Relaxed structures from a DFT study of the Si-terminated fluorite NiSi2(111) / 8 N atoms per nm² / Si-terminated fluorite NiSi2(111) junction

They can include metastable forms and reference structures, such as a clean host or a free molecule. Learned potentials proposed many of the starting structures, and made any amorphous part.

The stack (N5Ni41Si82), relaxed in r2SCAN under constraints:
128
Lattice="6.5966 0 0 -3.2983 9.5214 0 0 0 40" pbc="T T F"
Si 2.199 0 6.5
Si 5.497 1.904 6.5
Si 2.199 3.809 6.5
Si -1.099 5.713 6.5
Si 2.199 7.617 6.5
Ni 0 0 7.277
Ni 3.298 1.904 7.277
Ni 0 3.809 7.277
Ni 3.298 5.713 7.277
Ni 0 7.617 7.277
Si 4.398 0 8.055
Si 1.099 1.904 8.055
Si 4.398 3.809 8.055
Si 1.099 5.713 8.055
Si -2.199 7.617 8.055
Si 0 0 9.61
Si 3.298 1.904 9.61
Si 0 3.809 9.61
Si 3.298 5.713 9.61
Si 0 7.617 9.61
Ni 4.398 0 10.387
Ni 1.099 1.904 10.387
Ni 4.398 3.809 10.387
Ni 1.099 5.713 10.387
Ni -2.199 7.617 10.387
Si 2.199 0 11.165
Si 5.497 1.904 11.165
Si 2.199 3.809 11.165
Si -1.099 5.713 11.165
Si 2.199 7.617 11.165
Si 4.407 0.008 12.727
Si 1.098 1.901 12.737
Si 4.407 3.799 12.734
Si 1.118 5.711 12.744
Si -2.194 7.633 12.73
Ni 2.215 0.013 13.445
Ni -1.095 5.729 13.438
Ni 5.49 1.89 13.495
Ni 2.215 3.783 13.465
Ni 2.218 7.64 13.488
Si 0.007 3.801 14.239
Si 3.296 5.696 14.234
Si 0.036 0.025 14.315
Si 0.006 7.631 14.266
Si 3.314 1.902 14.359
Si 2.237 0.003 15.808
Si -1.112 5.754 15.817
Si 2.135 3.74 15.934
Si 2.24 7.631 15.902
Si 5.541 1.893 15.974
Ni 3.27 5.658 16.447
Ni -0.076 3.908 16.459
Ni 0.026 7.646 16.507
Ni 3.293 1.856 16.642
Ni -3.174 9.486 16.585
Si -2.165 7.45 17.315
Si 4.335 3.805 17.4
Si 1.11 5.774 17.382
Si 1.155 9.498 17.424
Si 1.798 1.369 18.264
Si -0.045 3.921 18.694
Si -3.113 9.205 18.945
N 3.946 7.499 18.971
N 5.092 0.017 19.064
N 4.846 3.871 19.093
N 0.786 5.413 19.075
N 0.869 2.56 19.152
Ni 2.053 0.118 20.308
Si 4.349 0.041 20.637
Si -2.223 7.481 20.662
Si 1.019 2.093 20.828
Si 4.373 3.874 20.781
Si 1.031 5.755 20.769
Ni -0.076 7.693 21.608
Ni 6.57 0.04 21.655
Ni 3.244 1.946 21.651
Ni 3.23 5.744 21.679
Ni -0.071 3.894 21.807
Si 5.436 1.943 22.246
Si 2.14 7.676 22.226
Si 2.143 3.859 22.295
Si -1.163 5.781 22.294
Si 2.149 0.052 22.534
Si 6.538 0.034 23.904
Si 3.242 1.939 23.908
Si 3.239 5.762 23.914
Si -0.055 7.667 23.876
Si -0.055 3.856 24.005
Ni 5.432 1.929 24.711
Ni 2.157 3.839 24.734
Ni -1.156 5.78 24.733
Ni 2.129 7.666 24.705
Ni 2.132 0.04 24.795
Si 4.339 0.036 25.477
Si 1.03 1.951 25.473
Si 4.349 3.858 25.46
Si 1.049 5.757 25.459
Si -2.277 7.656 25.474
Si 2.133 0.042 27.039
Si 5.431 1.946 27.039
Si 2.133 3.851 27.039
Si -1.165 5.755 27.039
Si 2.133 7.659 27.039
Ni 4.332 0.042 27.816
Ni 1.034 1.946 27.816
Ni 4.332 3.851 27.816
Ni 1.034 5.755 27.816
Ni -2.265 7.659 27.816
Si 6.531 0.042 28.593
Si 3.232 1.946 28.593
Si -0.066 3.851 28.593
Si 3.232 5.755 28.593
Si -0.066 7.659 28.593
Si 4.332 0.042 30.148
Si 1.034 1.946 30.148
Si 4.332 3.851 30.148
Si 1.034 5.755 30.148
Si -2.265 7.659 30.148
Ni 6.531 0.042 30.926
Ni 3.232 1.946 30.926
Ni -0.066 3.851 30.926
Ni 3.232 5.755 30.926
Ni -0.066 7.659 30.926
Si 2.133 0.042 31.703
Si 5.431 1.946 31.703
Si 2.133 3.851 31.703
Si -1.165 5.755 31.703
Si 2.133 7.659 31.703

The stack (N5Ni41Si82), relaxed in r2SCAN under constraints:
128
Lattice="6.5966 0 0 -3.2983 9.5214 0 0 0 40" pbc="T T F"
Si 2.199 0 6.5
Si 5.497 1.904 6.5
Si 2.199 3.809 6.5
Si -1.099 5.713 6.5
Si 2.199 7.617 6.5
Ni 0 0 7.277
Ni 3.298 1.904 7.277
Ni 0 3.809 7.277
Ni 3.298 5.713 7.277
Ni 0 7.617 7.277
Si 4.398 0 8.055
Si 1.099 1.904 8.055
Si 4.398 3.809 8.055
Si 1.099 5.713 8.055
Si -2.199 7.617 8.055
Si 0 0 9.61
Si 3.298 1.904 9.61
Si 0 3.809 9.61
Si 3.298 5.713 9.61
Si 0 7.617 9.61
Ni 4.398 0 10.387
Ni 1.099 1.904 10.387
Ni 4.398 3.809 10.387
Ni 1.099 5.713 10.387
Ni -2.199 7.617 10.387
Si 2.199 0 11.165
Si 5.497 1.904 11.165
Si 2.199 3.809 11.165
Si -1.099 5.713 11.165
Si 2.199 7.617 11.165
Si 1.096 1.908 12.73
Si 4.415 3.815 12.743
Si 1.115 5.714 12.744
Si -2.211 7.614 12.729
Si 1.107 9.516 12.726
Ni -1.1 9.52 13.408
Ni 5.498 1.887 13.492
Ni 2.223 3.796 13.469
Ni -1.09 5.738 13.47
Ni 2.195 7.624 13.498
Si 0.011 3.814 14.198
Si 3.308 1.897 14.294
Si 3.305 5.72 14.289
Si 0.011 7.625 14.327
Si -3.291 9.513 14.299
Si 2.215 0.009 15.668
Si 2.21 3.817 15.908
Si -1.097 5.739 15.909
Si 5.502 1.9 15.957
Si 2.206 7.633 15.976
Ni -0.005 3.851 16.396
Ni 3.296 5.701 16.524
Ni -3.258 9.519 16.547
Ni 3.311 1.904 16.552
Ni -0.01 7.651 16.595
Si 1.085 2.051 17.375
Si 4.44 3.832 17.422
Si 1.097 5.713 17.433
Si -2.157 7.439 17.541
Si 1.117 9.52 17.566
Ni 2.119 0.076 17.894
N 0.935 2.518 19.051
N 4.913 3.828 19.11
N 0.852 5.371 19.127
N 1.86 9.496 19.139
N 4.013 7.456 19.232
Si -3.046 9.163 19.258
Si 0.021 3.878 19.509
Si 1.864 1.327 19.938
Si 4.402 3.763 20.803
Si 1.176 5.732 20.821
Si 1.222 9.455 20.779
Si -2.099 7.407 20.888
Ni 3.36 1.813 21.561
Ni -3.108 9.443 21.618
Ni -0.01 3.866 21.744
Ni 0.093 7.604 21.696
Ni 3.336 5.616 21.756
Si 5.608 1.851 22.229
Si 2.201 3.697 22.269
Si 2.306 7.588 22.301
Si -1.046 5.711 22.386
Si -0.995 9.482 22.395
Si 3.38 1.86 23.844
Si 0.073 7.589 23.937
Si -3.195 9.504 23.888
Si 0.073 3.759 23.964
Si 3.362 5.654 23.969
Ni 5.556 1.848 24.708
Ni 2.281 3.741 24.738
Ni 2.285 7.598 24.715
Ni -1.028 5.687 24.765
Ni -1.017 9.492 24.758
Si 1.165 1.859 25.466
Si 4.474 3.757 25.469
Si 1.185 5.669 25.459
Si -2.128 7.59 25.473
Si 1.175 9.487 25.476
Si 5.564 1.862 27.039
Si 2.265 3.766 27.039
Si -1.033 5.671 27.039
Si 2.265 7.575 27.039
Si -1.033 9.479 27.039
Ni 1.166 1.862 27.816
Ni 4.464 3.766 27.816
Ni 1.166 5.671 27.816
Ni -2.132 7.575 27.816
Ni 1.166 9.479 27.816
Si 3.365 1.862 28.593
Si 0.066 3.766 28.593
Si 3.365 5.671 28.593
Si 0.066 7.575 28.593
Si -3.232 9.479 28.593
Si 1.166 1.862 30.148
Si 4.464 3.766 30.148
Si 1.166 5.671 30.148
Si -2.132 7.575 30.148
Si 1.166 9.479 30.148
Ni 3.365 1.862 30.926
Ni 0.066 3.766 30.926
Ni 3.365 5.671 30.926
Ni 0.066 7.575 30.926
Ni -3.232 9.479 30.926
Si 5.564 1.862 31.703
Si 2.265 3.766 31.703
Si -1.033 5.671 31.703
Si 2.265 7.575 31.703
Si -1.033 9.479 31.703

The stack (N5Ni41Si82), relaxed in r2SCAN under constraints:
128
Lattice="6.5966 0 0 -3.2983 9.5214 0 0 0 40" pbc="T T F"
Si 2.199 0 6.5
Si 5.497 1.904 6.5
Si 2.199 3.809 6.5
Si -1.099 5.713 6.5
Si 2.199 7.617 6.5
Ni 0 0 7.277
Ni 3.298 1.904 7.277
Ni 0 3.809 7.277
Ni 3.298 5.713 7.277
Ni 0 7.617 7.277
Si 4.398 0 8.055
Si 1.099 1.904 8.055
Si 4.398 3.809 8.055
Si 1.099 5.713 8.055
Si -2.199 7.617 8.055
Si 0 0 9.61
Si 3.298 1.904 9.61
Si 0 3.809 9.61
Si 3.298 5.713 9.61
Si 0 7.617 9.61
Ni 4.398 0 10.387
Ni 1.099 1.904 10.387
Ni 4.398 3.809 10.387
Ni 1.099 5.713 10.387
Ni -2.199 7.617 10.387
Si 2.199 0 11.165
Si 5.497 1.904 11.165
Si 2.199 3.809 11.165
Si -1.099 5.713 11.165
Si 2.199 7.617 11.165
Si 4.404 0.009 12.731
Si 1.097 1.901 12.727
Si 4.401 3.803 12.738
Si 1.112 5.723 12.739
Si -2.193 7.625 12.726
Ni 2.202 0.005 13.45
Ni 5.5 1.897 13.501
Ni 2.197 3.796 13.461
Ni -1.092 5.72 13.453
Ni 2.216 7.646 13.489
Si 3.299 5.71 14.24
Si 0.03 0.018 14.318
Si 3.3 1.9 14.305
Si 0 3.811 14.263
Si 0.006 7.628 14.27
Si 2.244 0.001 15.842
Si -1.096 5.721 15.846
Si 5.506 1.899 15.936
Si 2.172 3.799 15.872
Si 2.232 7.655 15.91
Ni -0.026 3.847 16.519
Ni 3.278 5.686 16.464
Ni 0.021 7.634 16.51
Ni 0.101 0.024 16.61
Ni 3.296 1.896 16.565
Si -2.158 7.489 17.321
Si 4.399 0.001 17.444
Si 4.314 3.816 17.413
Si 1.125 5.792 17.412
Si 1.168 1.937 17.468
Si -0.103 3.993 18.805
N -2.566 7.592 18.992
Si -3.113 9.281 18.976
N 0.811 2.572 19.077
N 4.786 3.908 19.109
N 0.772 5.462 19.106
N 1.76 9.508 19.077
Ni -1.252 9.516 20.427
Si 1.078 2.014 20.7
Si -2.25 7.418 20.702
Si 1.05 9.512 20.671
Si 4.348 3.813 20.803
Si 1.034 5.721 20.814
Ni 3.236 1.884 21.64
Ni 3.226 5.68 21.705
Ni -0.082 7.623 21.666
Ni 3.247 9.499 21.67
Ni -0.061 3.808 21.763
Si 5.44 1.881 22.251
Si 2.136 3.786 22.309
Si -1.161 5.697 22.317
Si 2.133 7.612 22.264
Si -1.169 9.508 22.596
Si 3.238 1.878 23.908
Si 3.235 5.694 23.94
Si -0.061 7.605 23.923
Si 3.235 9.5 23.926
Si -0.057 3.784 23.982
Ni 5.425 1.87 24.727
Ni 2.132 7.605 24.732
Ni 2.149 3.773 24.753
Ni -1.154 5.703 24.753
Ni -1.17 9.502 24.835
Si 1.023 1.891 25.501
Si 4.343 3.79 25.482
Si 1.047 5.688 25.48
Si -2.275 7.587 25.5
Si 1.04 9.498 25.506
Si 5.429 1.882 27.064
Si 2.131 3.786 27.064
Si -1.167 5.69 27.064
Si 2.131 7.594 27.064
Si -1.167 9.499 27.064
Ni 1.032 1.882 27.841
Ni 4.33 3.786 27.841
Ni 1.032 5.69 27.841
Ni -2.267 7.594 27.841
Ni 1.032 9.499 27.841
Si 3.23 1.882 28.619
Si -0.068 3.786 28.619
Si 3.23 5.69 28.619
Si -0.068 7.594 28.619
Si 3.23 9.499 28.619
Si 1.032 1.882 30.174
Si 4.33 3.786 30.174
Si 1.032 5.69 30.174
Si -2.267 7.594 30.174
Si 1.032 9.499 30.174
Ni 3.23 1.882 30.951
Ni -0.068 3.786 30.951
Ni 3.23 5.69 30.951
Ni -0.068 7.594 30.951
Ni 3.23 9.499 30.951
Si 5.429 1.882 31.728
Si 2.131 3.786 31.728
Si -1.167 5.69 31.728
Si 2.131 7.594 31.728
Si -1.167 9.499 31.728

The stack (N5Ni41Si82), relaxed in r2SCAN under constraints:
128
Lattice="6.5966 0 0 -3.2983 9.5214 0 0 0 40" pbc="T T F"
Si 2.199 0 6.5
Si 5.497 1.904 6.5
Si 2.199 3.809 6.5
Si -1.099 5.713 6.5
Si 2.199 7.617 6.5
Ni 0 0 7.277
Ni 3.298 1.904 7.277
Ni 0 3.809 7.277
Ni 3.298 5.713 7.277
Ni 0 7.617 7.277
Si 4.398 0 8.055
Si 1.099 1.904 8.055
Si 4.398 3.809 8.055
Si 1.099 5.713 8.055
Si -2.199 7.617 8.055
Si 0 0 9.61
Si 3.298 1.904 9.61
Si 0 3.809 9.61
Si 3.298 5.713 9.61
Si 0 7.617 9.61
Ni 4.398 0 10.387
Ni 1.099 1.904 10.387
Ni 4.398 3.809 10.387
Ni 1.099 5.713 10.387
Ni -2.199 7.617 10.387
Si 2.199 0 11.165
Si 5.497 1.904 11.165
Si 2.199 3.809 11.165
Si -1.099 5.713 11.165
Si 2.199 7.617 11.165
Si 4.405 0.003 12.72
Si 1.097 1.894 12.736
Si 4.405 3.803 12.735
Si 1.111 5.708 12.745
Si -2.208 7.626 12.731
Ni -1.087 9.518 13.427
Ni 5.489 1.887 13.476
Ni 2.211 3.781 13.467
Ni -1.098 5.732 13.455
Ni 2.201 7.64 13.502
Si -0.004 3.781 14.239
Si 3.284 5.707 14.23
Si 0.019 0.026 14.33
Si 3.323 1.892 14.345
Si 0.004 7.627 14.307
Si -1.037 9.514 15.732
Si -1.131 5.751 15.833
Si 2.124 3.722 15.935
Si 2.2 7.679 15.949
Si 5.519 1.859 15.981
Ni -0.084 3.903 16.444
Ni 3.247 5.641 16.43
Ni 3.266 1.834 16.614
Ni -0.029 7.657 16.586
Ni -3.1 9.517 16.594
Si -2.237 7.435 17.299
Si 4.328 3.766 17.37
Si 1.102 5.762 17.356
Si 1.559 1.378 18.018
Si 0.289 9.385 18.1
Si -0.056 3.918 18.676
N 3.822 7.448 18.946
Si 3.361 9.157 18.898
N 0.794 5.399 19.049
N 5.006 0.028 19.099
N 0.866 2.547 19.103
N 4.838 3.855 19.061
Ni 2.103 0.052 20.098
Si -2.228 7.46 20.612
Si 4.399 0.041 20.736
Si 4.387 3.83 20.749
Si 1.06 5.72 20.74
Si 1.078 2.048 20.76
Ni 0.058 0.005 21.576
Ni 3.273 1.905 21.618
Ni 3.257 5.704 21.641
Ni -0.053 7.664 21.563
Ni -0.039 3.853 21.753
Si 5.486 1.909 22.203
Si -1.135 5.745 22.236
Si 2.179 7.643 22.175
Si 2.17 3.821 22.254
Si 2.195 0.015 22.431
Si 6.585 0.002 23.836
Si -0.034 7.634 23.828
Si 3.268 1.904 23.867
Si 3.272 5.722 23.872
Si -0.02 3.821 23.952
Ni 5.468 1.888 24.648
Ni 2.161 7.639 24.634
Ni 2.166 0.005 24.729
Ni 2.187 3.805 24.688
Ni -1.122 5.742 24.679
Si 4.37 0.002 25.417
Si 1.064 1.912 25.415
Si 4.383 3.818 25.402
Si 1.082 5.727 25.401
Si -2.243 7.624 25.411
Si 2.166 0.007 26.979
Si 5.464 1.912 26.979
Si 2.166 3.816 26.979
Si -1.132 5.72 26.979
Si 2.166 7.624 26.979
Ni 4.365 0.007 27.757
Ni 1.066 1.912 27.757
Ni 4.365 3.816 27.757
Ni 1.066 5.72 27.757
Ni -2.232 7.624 27.757
Si 6.564 0.007 28.534
Si 3.265 1.912 28.534
Si -0.033 3.816 28.534
Si 3.265 5.72 28.534
Si -0.033 7.624 28.534
Si 4.365 0.007 30.089
Si 1.066 1.912 30.089
Si 4.365 3.816 30.089
Si 1.066 5.72 30.089
Si -2.232 7.624 30.089
Ni 6.564 0.007 30.867
Ni 3.265 1.912 30.867
Ni -0.033 3.816 30.867
Ni 3.265 5.72 30.867
Ni -0.033 7.624 30.867
Si 2.166 0.007 31.644
Si 5.464 1.912 31.644
Si 2.166 3.816 31.644
Si -1.132 5.72 31.644
Si 2.166 7.624 31.644

The stack (N5Ni41Si82), relaxed in r2SCAN under constraints:
128
Lattice="6.5966 0 0 -3.2983 9.5214 0 0 0 40" pbc="T T F"
Si 2.199 0 6.5
Si 5.497 1.904 6.5
Si 2.199 3.809 6.5
Si -1.099 5.713 6.5
Si 2.199 7.617 6.5
Ni 0 0 7.277
Ni 3.298 1.904 7.277
Ni 0 3.809 7.277
Ni 3.298 5.713 7.277
Ni 0 7.617 7.277
Si 4.398 0 8.055
Si 1.099 1.904 8.055
Si 4.398 3.809 8.055
Si 1.099 5.713 8.055
Si -2.199 7.617 8.055
Si 0 0 9.61
Si 3.298 1.904 9.61
Si 0 3.809 9.61
Si 3.298 5.713 9.61
Si 0 7.617 9.61
Ni 4.398 0 10.387
Ni 1.099 1.904 10.387
Ni 4.398 3.809 10.387
Ni 1.099 5.713 10.387
Ni -2.199 7.617 10.387
Si 2.199 0 11.165
Si 5.497 1.904 11.165
Si 2.199 3.809 11.165
Si -1.099 5.713 11.165
Si 2.199 7.617 11.165
Si 1.125 1.919 12.737
Si 4.411 3.818 12.733
Si 1.097 5.719 12.743
Si -2.205 7.616 12.714
Si 1.131 9.506 12.717
Ni -1.065 9.512 13.398
Ni 5.517 1.888 13.468
Ni 2.229 3.834 13.503
Ni -1.126 5.739 13.506
Ni 2.207 7.6 13.53
Si -0.003 3.82 14.24
Si 3.319 1.894 14.267
Si 0.012 7.615 14.339
Si -3.257 9.514 14.267
Si 3.289 5.728 14.464
Si -1.062 9.503 15.678
Si 5.547 1.924 15.882
Si 2.155 3.816 15.925
Si -1.184 5.828 15.917
Si 2.238 7.642 15.964
Ni 0.067 0.054 16.478
Ni 3.301 1.881 16.511
Ni -0.072 3.908 16.451
Ni 0.006 7.677 16.625
Ni 3.245 5.714 16.853
Si 4.443 0.06 17.358
Si 4.348 3.723 17.359
Si 1.008 5.76 17.41
Si 1.446 1.558 17.678
N -2.22 9.415 18.244
Si -1.226 7.926 18.507
Si -0.058 3.769 18.681
N 4.849 3.59 19.038
N 1.631 9.489 19.041
N 0.912 2.42 19.091
N 0.584 5.329 19.058
Si 3.568 6.139 19.076
Si 3.24 9.135 19.502
Ni -2.217 7.552 20.563
Si 4.29 0.085 20.701
Si 4.342 3.669 20.701
Si 0.931 5.661 20.723
Si 1.03 1.996 20.791
Ni 3.162 5.579 21.313
Ni 0.058 7.652 21.504
Ni 6.553 0.103 21.611
Ni 3.201 1.878 21.587
Ni -0.135 3.832 21.713
Si -1.231 5.81 22.071
Si 2.242 7.605 22.103
Si 2.091 3.792 22.191
Si -1.162 9.443 22.186
Si 5.396 1.92 22.257
Si 3.231 5.691 23.661
Si 3.233 1.867 23.819
Si -0.039 7.604 23.752
Si 3.254 9.498 23.838
Si -0.07 3.79 23.903
Ni -1.189 5.72 24.541
Ni 5.431 1.867 24.631
Ni 2.153 3.803 24.586
Ni 2.156 7.573 24.551
Ni -1.149 9.482 24.614
Si 1.05 1.881 25.327
Si 4.334 3.802 25.329
Si 1.029 5.704 25.314
Si -2.26 7.593 25.336
Si 1.045 9.471 25.326
Si 5.436 1.889 26.894
Si 2.137 3.794 26.894
Si -1.161 5.698 26.894
Si 2.137 7.602 26.894
Si -1.161 9.507 26.894
Ni 1.038 1.889 27.671
Ni 4.336 3.794 27.671
Ni 1.038 5.698 27.671
Ni -2.26 7.602 27.671
Ni 1.038 9.507 27.671
Si 3.237 1.889 28.449
Si -0.061 3.794 28.449
Si 3.237 5.698 28.449
Si -0.061 7.602 28.449
Si 3.237 9.507 28.449
Si 1.038 1.889 30.004
Si 4.336 3.794 30.004
Si 1.038 5.698 30.004
Si -2.26 7.602 30.004
Si 1.038 9.507 30.004
Ni 3.237 1.889 30.781
Ni -0.061 3.794 30.781
Ni 3.237 5.698 30.781
Ni -0.061 7.602 30.781
Ni 3.237 9.507 30.781
Si 5.436 1.889 31.558
Si 2.137 3.794 31.558
Si -1.161 5.698 31.558
Si 2.137 7.602 31.558
Si -1.161 9.507 31.558

The stack (N5Ni41Si82), relaxed in r2SCAN under constraints:
128
Lattice="6.5966 0 0 -3.2983 9.5214 0 0 0 40" pbc="T T F"
Si 2.199 0 6.5
Si 5.497 1.904 6.5
Si 2.199 3.809 6.5
Si -1.099 5.713 6.5
Si 2.199 7.617 6.5
Ni 0 0 7.277
Ni 3.298 1.904 7.277
Ni 0 3.809 7.277
Ni 3.298 5.713 7.277
Ni 0 7.617 7.277
Si 4.398 0 8.055
Si 1.099 1.904 8.055
Si 4.398 3.809 8.055
Si 1.099 5.713 8.055
Si -2.199 7.617 8.055
Si 0 0 9.61
Si 3.298 1.904 9.61
Si 0 3.809 9.61
Si 3.298 5.713 9.61
Si 0 7.617 9.61
Ni 4.398 0 10.387
Ni 1.099 1.904 10.387
Ni 4.398 3.809 10.387
Ni 1.099 5.713 10.387
Ni -2.199 7.617 10.387
Si 2.199 0 11.165
Si 5.497 1.904 11.165
Si 2.199 3.809 11.165
Si -1.099 5.713 11.165
Si 2.199 7.617 11.165
Si 4.388 0.005 12.733
Si 1.101 1.891 12.723
Si 4.405 3.804 12.729
Si 1.113 5.727 12.729
Si -2.2 7.62 12.722
Ni 2.2 3.799 13.447
Ni 5.505 1.896 13.487
Ni -1.087 5.717 13.458
Ni 2.207 7.65 13.504
Ni -1.117 9.506 13.511
Si 0.006 3.811 14.244
Si 3.304 5.71 14.235
Si 3.299 1.899 14.273
Si 0.003 7.609 14.296
Si 0 0.023 14.365
Si 2.199 3.802 15.817
Si -1.09 5.707 15.837
Si 5.5 1.93 15.886
Si 2.234 7.66 15.89
Si -1.118 9.508 15.911
Ni 3.292 1.903 16.523
Ni 0.002 3.837 16.505
Ni 3.305 5.7 16.469
Ni 0.018 7.604 16.567
Ni 0.01 0.058 16.726
Si 4.323 0.036 17.343
Si 1.195 5.728 17.346
Si 1.169 1.973 17.419
Si 4.328 3.813 17.389
Si -2.167 7.512 17.368
Si -0.055 3.905 18.788
N 1.269 9.135 19.049
N 0.979 2.555 19.071
N 4.844 3.815 19.073
N 0.764 5.426 19.084
Ni 0.578 7.349 19.05
N -2.534 7.727 19.05
Si 3.12 9.201 19.055
Si 1.142 2.004 20.721
Si -2.165 7.5 20.733
Si 4.324 0.028 20.76
Si 4.394 3.805 20.761
Si 1.159 5.667 20.805
Ni 0.01 0.042 21.381
Ni 0.019 7.6 21.537
Ni 3.296 1.886 21.592
Ni 3.309 5.697 21.646
Ni 0.011 3.812 21.707
Si 5.504 1.915 22.211
Si -1.081 5.691 22.248
Si 2.231 7.642 22.205
Si -1.12 9.501 22.187
Si 2.216 3.79 22.268
Si 0.002 0.006 23.737
Si 3.302 1.883 23.837
Si 0.007 7.604 23.806
Si 0.012 3.797 23.92
Si 3.307 5.702 23.874
Ni 5.505 1.872 24.624
Ni -1.084 5.716 24.648
Ni 2.207 7.639 24.602
Ni -1.118 9.494 24.596
Ni 2.216 3.787 24.663
Si 1.105 1.877 25.377
Si 4.415 3.792 25.372
Si 1.119 5.716 25.37
Si -2.2 7.611 25.38
Si 1.088 9.51 25.371
Si 5.5 1.892 26.939
Si 2.201 3.796 26.939
Si -1.097 5.7 26.939
Si 2.201 7.604 26.939
Si -1.097 9.509 26.939
Ni 1.102 1.892 27.716
Ni 4.4 3.796 27.716
Ni 1.102 5.7 27.716
Ni -2.196 7.604 27.716
Ni 1.102 9.509 27.716
Si 3.301 1.892 28.494
Si 0.002 3.796 28.494
Si 3.301 5.7 28.494
Si 0.002 7.604 28.494
Si 3.301 9.509 28.494
Si 1.102 1.892 30.048
Si 4.4 3.796 30.048
Si 1.102 5.7 30.048
Si -2.196 7.604 30.048
Si 1.102 9.509 30.048
Ni 3.301 1.892 30.826
Ni 0.002 3.796 30.826
Ni 3.301 5.7 30.826
Ni 0.002 7.604 30.826
Ni 3.301 9.509 30.826
Si 5.5 1.892 31.603
Si 2.201 3.796 31.603
Si -1.097 5.7 31.603
Si 2.201 7.604 31.603
Si -1.097 9.509 31.603

The stack (N5Ni41Si82), relaxed in r2SCAN under constraints:
128
Lattice="6.5966 0 0 -3.2983 9.5214 0 0 0 40" pbc="T T F"
Si 2.199 0 6.5
Si 5.497 1.904 6.5
Si 2.199 3.809 6.5
Si -1.099 5.713 6.5
Si 2.199 7.617 6.5
Ni 0 0 7.277
Ni 3.298 1.904 7.277
Ni 0 3.809 7.277
Ni 3.298 5.713 7.277
Ni 0 7.617 7.277
Si 4.398 0 8.055
Si 1.099 1.904 8.055
Si 4.398 3.809 8.055
Si 1.099 5.713 8.055
Si -2.199 7.617 8.055
Si 0 0 9.61
Si 3.298 1.904 9.61
Si 0 3.809 9.61
Si 3.298 5.713 9.61
Si 0 7.617 9.61
Ni 4.398 0 10.387
Ni 1.099 1.904 10.387
Ni 4.398 3.809 10.387
Ni 1.099 5.713 10.387
Ni -2.199 7.617 10.387
Si 2.199 0 11.165
Si 5.497 1.904 11.165
Si 2.199 3.809 11.165
Si -1.099 5.713 11.165
Si 2.199 7.617 11.165
Si 4.402 0.003 12.726
Si 1.098 1.898 12.742
Si 4.398 3.801 12.73
Si 1.11 5.717 12.73
Si -2.191 7.644 12.729
Ni -1.106 5.734 13.439
Ni 2.214 7.628 13.447
Ni 2.216 0.02 13.499
Ni 5.479 1.88 13.508
Ni 2.217 3.804 13.47
Si -0.004 3.81 14.158
Si 0.022 7.627 14.223
Si 3.293 5.731 14.272
Si -3.276 9.51 14.29
Si 3.296 1.904 14.36
Si -1.122 5.696 15.81
Si 2.154 3.815 15.859
Si 2.211 7.673 15.879
Si 2.31 0.001 15.96
Si 5.442 1.79 15.976
Ni -0.065 3.768 16.352
Ni 3.269 5.717 16.522
Ni 0.038 7.52 16.454
Ni -3.179 9.466 16.528
Ni 3.234 2.011 16.681
Si 1.03 1.913 17.305
Si 4.402 3.904 17.289
Si 1.07 5.596 17.294
Si -2.231 7.529 17.354
Ni 4.477 0.122 17.583
Si 0.02 8.017 18.557
Si 3.882 1.797 18.983
N 0.757 2.193 18.994
N 4.842 3.53 19.009
N 0.792 5.158 18.985
N -1.597 7.676 19.011
Si 0.003 3.686 19.37
Si 2.126 9.163 19.588
N 1.132 7.673 19.819
Si 1.426 5.979 20.411
Si 1.136 1.784 20.66
Si -2.083 7.526 20.693
Si 4.424 3.826 20.776
Ni 3.33 1.872 21.274
Ni -3.225 9.414 21.444
Ni 3.368 5.684 21.502
Ni 0.006 3.652 21.598
Ni 0.127 7.524 21.589
Si -0.99 9.454 22.11
Si 5.497 1.737 22.164
Si 2.223 3.76 22.154
Si -0.974 5.651 22.169
Si 2.308 7.578 22.368
Si 3.369 1.83 23.631
Si -3.204 9.459 23.729
Si 0.075 3.731 23.816
Si 3.393 5.659 23.765
Si 0.119 7.567 23.801
Ni -1.014 9.475 24.544
Ni 5.555 1.818 24.564
Ni 2.303 3.73 24.561
Ni -1.005 5.664 24.58
Ni 2.315 7.558 24.654
Si 1.179 1.839 25.323
Si 4.487 3.74 25.328
Si 1.199 5.639 25.326
Si -2.091 7.566 25.346
Si 1.175 9.458 25.345
Si 5.578 1.837 26.897
Si 2.28 3.741 26.897
Si -1.019 5.645 26.897
Si 2.28 7.55 26.897
Si -1.019 9.454 26.897
Ni 1.18 1.837 27.674
Ni 4.479 3.741 27.674
Ni 1.18 5.645 27.674
Ni -2.118 7.55 27.674
Ni 1.18 9.454 27.674
Si 3.379 1.837 28.452
Si 0.081 3.741 28.452
Si 3.379 5.645 28.452
Si 0.081 7.55 28.452
Si -3.218 9.454 28.452
Si 1.18 1.837 30.007
Si 4.479 3.741 30.007
Si 1.18 5.645 30.007
Si -2.118 7.55 30.007
Si 1.18 9.454 30.007
Ni 3.379 1.837 30.784
Ni 0.081 3.741 30.784
Ni 3.379 5.645 30.784
Ni 0.081 7.55 30.784
Ni -3.218 9.454 30.784
Si 5.578 1.837 31.561
Si 2.28 3.741 31.561
Si -1.019 5.645 31.561
Si 2.28 7.55 31.561
Si -1.019 9.454 31.561
